Relaxed crystal structures

Zr3GeO8 (I-42m), relaxed in HSE06:
{"group": "I-42m", "cell": {"a": 5, "c": 10.454}, "sites": [["Zr", "2a", 0, 0, 0], ["Zr", "4d", 0, 0.5, 0.25], ["Ge", "2b", 0, 0, 0.5], ["O", "8i", 0.1963, 0.1963, 0.1597], ["O", "8i", 0.2135, 0.2135, 0.4112]]}

Hf3ZrO8 (I-42m), relaxed in HSE06:
{"group": "I-42m", "cell": {"a": 5.062, "c": 10.378}, "sites": [["Hf", "2a", 0, 0, 0], ["Hf", "4d", 0, 0.5, 0.25], ["Zr", "2b", 0, 0, 0.5], ["O", "8i", 0.2502, 0.2502, 0.0995], ["O", "8i", 0.2519, 0.2519, 0.3492]]}

Ce3ZrO8 (P4/mmm), relaxed in HSE06:
{"group": "P4/mmm", "cell": {"a": 3.754, "c": 10.658}, "sites": [["Ce", "1a", 0, 0, 0], ["Ce", "2h", 0.5, 0.5, 0.2554], ["Zr", "1b", 0, 0, 0.5], ["O", "4i", 0, 0.5, 0.1278], ["O", "4i", 0, 0.5, 0.3834]]}

CeTh3O8 (R-3m), relaxed in HSE06:
{"group": "R-3m", "cell": {"a": 3.919, "c": 38.271}, "sites": [["Ce", "3a", 0, 0, 0], ["Th", "3b", 0, 0, 0.5], ["Th", "6c", 0, 0, 0.2515], ["O", "6c", 0, 0, 0.0605], ["O", "6c", 0, 0, 0.1879], ["O", "6c", 0, 0, 0.3138], ["O", "6c", 0, 0, 0.4364]]}

CeU3O8 (Cmmm), relaxed in HSE06:
{"group": "Cmmm", "cell": {"a": 7.658, "b": 10.895, "c": 3.886}, "sites": [["Ce", "2a", 0, 0, 0], ["U", "2b", 0.5, 0, 0], ["U", "4f", 0.25, 0.25, 0.5], ["O", "4j", 0, 0.1367, 0.5], ["O", "4j", 0, 0.3844, 0.5], ["O", "8p", 0.23, 0.3747, 0]]}

Zr3TiO8 (Fmm2), no spin, relaxed in HSE06:
{"group": "Fmm2", "cell": {"a": 6.998, "b": 7.215, "c": 10.424}, "sites": [["Zr", "4a", 0, 0, 0], ["Zr", "8b", 0.25, 0.25, 0.2496], ["Ti", "4a", 0, 0, 0.5099], ["O", "8d", 0.215, 0, 0.1574], ["O", "8c", 0, 0.2, 0.8428], ["O", "8d", 0.2152, 0, 0.4105], ["O", "8c", 0, 0.2286, 0.5929]]}

K3Ta(O2)4 (I-42m), relaxed in HSE06:
{"group": "I-42m", "cell": {"a": 6.834, "c": 8.022}, "sites": [["K", "2a", 0, 0, 0], ["K", "4d", 0, 0.5, 0.25], ["Ta", "2b", 0, 0, 0.5], ["O", "8i", 0.1403, 0.1403, 0.3173], ["O", "8i", 0.2111, 0.2111, 0.4795]]}

Rb3Ta(O2)4 (I-42m), relaxed in HSE06:
{"group": "I-42m", "cell": {"a": 7.117, "c": 8.212}, "sites": [["Rb", "2a", 0, 0, 0], ["Rb", "4d", 0, 0.5, 0.25], ["Ta", "2b", 0, 0, 0.5], ["O", "8i", 0.135, 0.135, 0.3218], ["O", "8i", 0.203, 0.203, 0.4801]]}

Cs3Ta(O2)4 (I-42m), relaxed in HSE06:
{"group": "I-42m", "cell": {"a": 7.453, "c": 8.492}, "sites": [["Cs", "2a", 0, 0, 0], ["Cs", "4d", 0, 0.5, 0.25], ["Ta", "2b", 0, 0, 0.5], ["O", "8i", 0.1292, 0.1292, 0.3278], ["O", "8i", 0.194, 0.194, 0.4809]]}

CsAs3O8 (P-3), relaxed in HSE06:
{"group": "P-3", "cell": {"a": 4.828, "c": 9.576}, "sites": [["Cs", "1a", 0, 0, 0], ["As", "1b", 0, 0, 0.5], ["As", "2d", "1/3", "2/3", 0.326], ["O", "2d", "1/3", "2/3", 0.1563], ["O", "6g", 0.0246, 0.3154, 0.3884]]}
